Relaxed structures from a DFT study of atomic H adsorbed on Ir(111) precovered with 16.5 Si per nm²

They can include metastable forms and reference structures, such as a clean host or a free molecule. Learned potentials proposed many of the starting structures, and made any amorphous part.

A slab (HIr96Si17), relaxed in rev-vdW-DF2 with the first 64 atoms held:
114
Lattice="10.9144 0 0 -5.4572 9.4522 0 0 0 30" pbc="T T F"
Ir 1.364 0.788 6
Ir 4.093 0.788 6
Ir 6.822 0.788 6
Ir 9.55 0.788 6
Ir 0 3.151 6
Ir 2.729 3.151 6
Ir 5.457 3.151 6
Ir 8.186 3.151 6
Ir -1.364 5.514 6
Ir 1.364 5.514 6
Ir 4.093 5.514 6
Ir 6.822 5.514 6
Ir -2.729 7.877 6
Ir 0 7.877 6
Ir 2.729 7.877 6
Ir 5.457 7.877 6
Ir 0 0 8.228
Ir 2.729 0 8.228
Ir 5.457 0 8.228
Ir 8.186 0 8.228
Ir -1.364 2.363 8.228
Ir 1.364 2.363 8.228
Ir 4.093 2.363 8.228
Ir 6.822 2.363 8.228
Ir -2.729 4.726 8.228
Ir 0 4.726 8.228
Ir 2.729 4.726 8.228
Ir 5.457 4.726 8.228
Ir -4.093 7.089 8.228
Ir -1.364 7.089 8.228
Ir 1.364 7.089 8.228
Ir 4.093 7.089 8.228
Ir 0 1.575 10.456
Ir 2.729 1.575 10.456
Ir 5.457 1.575 10.456
Ir 8.186 1.575 10.456
Ir -1.364 3.938 10.456
Ir 1.364 3.938 10.456
Ir 4.093 3.938 10.456
Ir 6.822 3.938 10.456
Ir -2.729 6.301 10.456
Ir 0 6.301 10.456
Ir 2.729 6.301 10.456
Ir 5.457 6.301 10.456
Ir -4.093 8.665 10.456
Ir -1.364 8.665 10.456
Ir 1.364 8.665 10.456
Ir 4.093 8.665 10.456
Ir 1.364 0.788 12.684
Ir 4.093 0.788 12.684
Ir 6.822 0.788 12.684
Ir 9.55 0.788 12.684
Ir 0 3.151 12.684
Ir 2.729 3.151 12.684
Ir 5.457 3.151 12.684
Ir 8.186 3.151 12.684
Ir -1.364 5.514 12.684
Ir 1.364 5.514 12.684
Ir 4.093 5.514 12.684
Ir 6.822 5.514 12.684
Ir -2.729 7.877 12.684
Ir 0 7.877 12.684
Ir 2.729 7.877 12.684
Ir 5.457 7.877 12.684
Ir 0.007 0.001 14.903
Ir 5.467 0.003 14.916
Ir 8.177 0.003 14.898
Ir -1.369 2.373 14.907
Ir 1.359 2.36 14.878
Ir 4.098 2.358 14.918
Ir 6.809 2.358 14.911
Ir -2.725 4.72 14.905
Ir -0.02 4.71 14.89
Ir 2.739 4.725 14.918
Ir 5.46 4.719 14.911
Ir -4.084 7.085 14.917
Ir -1.365 7.083 14.881
Ir 1.377 7.093 14.918
Ir 4.097 7.084 14.898
Ir -2.731 9.442 14.885
Ir 2.749 1.584 17.115
Ir 8.203 1.579 17.138
Ir 1.389 3.941 17.122
Ir 6.827 3.966 17.139
Ir 0.032 6.291 17.105
Ir -1.32 8.673 17.102
Ir 4.084 8.659 17.105
Ir 0.01 1.567 17.151
Ir 4.105 3.959 17.225
Ir -2.687 6.308 17.163
Ir 2.746 6.311 17.183
Ir 5.45 6.309 17.202
Ir -1.307 3.924 17.297
Ir -4.058 8.669 17.341
Ir 1.405 8.658 17.302
Ir 5.467 1.592 17.432
Si 3.741 0.582 19.145
Si 7.01 2.508 19.14
Si 2.188 2.889 19.142
Si 7.925 4.902 19.082
Si 0.806 5.173 19.117
Si -0.372 7.535 19.112
Si 5.401 7.916 19.105
Si 9.532 1.617 19.186
Si -2.768 7.641 19.191
Si 1.02 0.776 19.265
Si 4.732 5.34 19.272
Si 3.01 8.801 19.3
Si 6.194 0.188 19.487
Si 4.569 2.954 19.467
Si 2.711 6.44 19.688
Si -1.047 3.887 19.849
Si 6.569 6.282 20.516
H 6.653 6.324 22.015

A slab (HIr96Si17), relaxed in rev-vdW-DF2 with the first 64 atoms held:
114
Lattice="10.9144 0 0 -5.4572 9.4522 0 0 0 30" pbc="T T F"
Ir 1.364 0.788 6
Ir 4.093 0.788 6
Ir 6.822 0.788 6
Ir 9.55 0.788 6
Ir 0 3.151 6
Ir 2.729 3.151 6
Ir 5.457 3.151 6
Ir 8.186 3.151 6
Ir -1.364 5.514 6
Ir 1.364 5.514 6
Ir 4.093 5.514 6
Ir 6.822 5.514 6
Ir -2.729 7.877 6
Ir 0 7.877 6
Ir 2.729 7.877 6
Ir 5.457 7.877 6
Ir 0 0 8.228
Ir 2.729 0 8.228
Ir 5.457 0 8.228
Ir 8.186 0 8.228
Ir -1.364 2.363 8.228
Ir 1.364 2.363 8.228
Ir 4.093 2.363 8.228
Ir 6.822 2.363 8.228
Ir -2.729 4.726 8.228
Ir 0 4.726 8.228
Ir 2.729 4.726 8.228
Ir 5.457 4.726 8.228
Ir -4.093 7.089 8.228
Ir -1.364 7.089 8.228
Ir 1.364 7.089 8.228
Ir 4.093 7.089 8.228
Ir 0 1.575 10.456
Ir 2.729 1.575 10.456
Ir 5.457 1.575 10.456
Ir 8.186 1.575 10.456
Ir -1.364 3.938 10.456
Ir 1.364 3.938 10.456
Ir 4.093 3.938 10.456
Ir 6.822 3.938 10.456
Ir -2.729 6.301 10.456
Ir 0 6.301 10.456
Ir 2.729 6.301 10.456
Ir 5.457 6.301 10.456
Ir -4.093 8.665 10.456
Ir -1.364 8.665 10.456
Ir 1.364 8.665 10.456
Ir 4.093 8.665 10.456
Ir 1.364 0.788 12.684
Ir 4.093 0.788 12.684
Ir 6.822 0.788 12.684
Ir 9.55 0.788 12.684
Ir 0 3.151 12.684
Ir 2.729 3.151 12.684
Ir 5.457 3.151 12.684
Ir 8.186 3.151 12.684
Ir -1.364 5.514 12.684
Ir 1.364 5.514 12.684
Ir 4.093 5.514 12.684
Ir 6.822 5.514 12.684
Ir -2.729 7.877 12.684
Ir 0 7.877 12.684
Ir 2.729 7.877 12.684
Ir 5.457 7.877 12.684
Ir 0.003 0.006 14.898
Ir 2.727 0.002 14.875
Ir 5.458 0.008 14.894
Ir 8.181 0.006 14.897
Ir -1.365 2.368 14.905
Ir 1.356 2.359 14.888
Ir 4.096 2.353 14.902
Ir 6.811 2.353 14.907
Ir -0.012 4.714 14.883
Ir 2.74 4.731 14.922
Ir 5.457 4.729 14.92
Ir 8.19 4.712 14.887
Ir -1.359 7.087 14.863
Ir 1.379 7.085 14.91
Ir 6.824 7.083 14.902
Ir 4.096 7.08 14.963
Ir 2.75 1.587 17.139
Ir 1.39 3.942 17.113
Ir 6.831 3.949 17.123
Ir -2.68 6.307 17.091
Ir 0.035 6.307 17.106
Ir -1.328 8.67 17.099
Ir 0.022 1.563 17.208
Ir 8.217 1.567 17.151
Ir 4.118 3.922 17.189
Ir -1.32 3.952 17.209
Ir -4.048 8.646 17.221
Ir 1.377 8.657 17.181
Ir 4.106 8.664 17.16
Ir 5.489 1.572 17.412
Ir 2.752 6.292 17.403
Ir 5.529 6.302 17.369
Si 7.82 4.989 19.035
Si 3.836 0.611 19.149
Si 9.545 1.893 19.13
Si 7.018 2.499 19.135
Si 0.74 5.162 19.077
Si -2.809 7.629 19.124
Si -0.416 7.565 19.124
Si 2.801 8.188 19.101
Si 1.237 0.783 19.194
Si 2.213 2.97 19.156
Si 4.309 5.295 19.168
Si 5.419 8.206 19.153
Si 6.337 0.133 19.482
Si 4.623 2.928 19.495
Si -1.156 4.066 19.885
H 9.424 0.855 20.224
Si 2.47 6.177 20.318
Si 6.218 6.273 20.309
